Relaxed point defects in Lu3Y2Pt2In (I-42m)

Each is one defect in a periodic cell, named by the atoms that it adds and removes. Nearby atoms may have rearranged, and its site needn't be the most stable one. Unless it was free, the lattice is the bulk crystal's, which may come from another functional.

One interstitial H atom (HIn2Lu6Pt4Y4), relaxed in r2SCAN with the lattice free:
17
Lattice="-7.7048 0 0 -7.7048 -7.7048 0 19.2619 19.2619 6.7096" pbc="T T T"
Y -8.954 -1.259 1.45
Y -6.469 1.226 1.45
Lu -5.062 -2.666 1.551
Lu -2.656 2.633 1.551
Lu -0.006 3.836 3.347
Pt 1.056 6.626 3.342
Lu 3.846 7.688 3.347
Pt 6.636 8.751 3.342
Pt -4.921 2.774 3.352
Pt -2.797 4.898 3.352
Lu 1.197 8.892 5.144
Lu 6.495 14.19 5.144
Y 5.088 10.298 5.244
Y 10.308 12.783 5.244
H 3.846 11.541 6.702
In 7.698 11.541 6.702
In 11.551 15.393 6.702
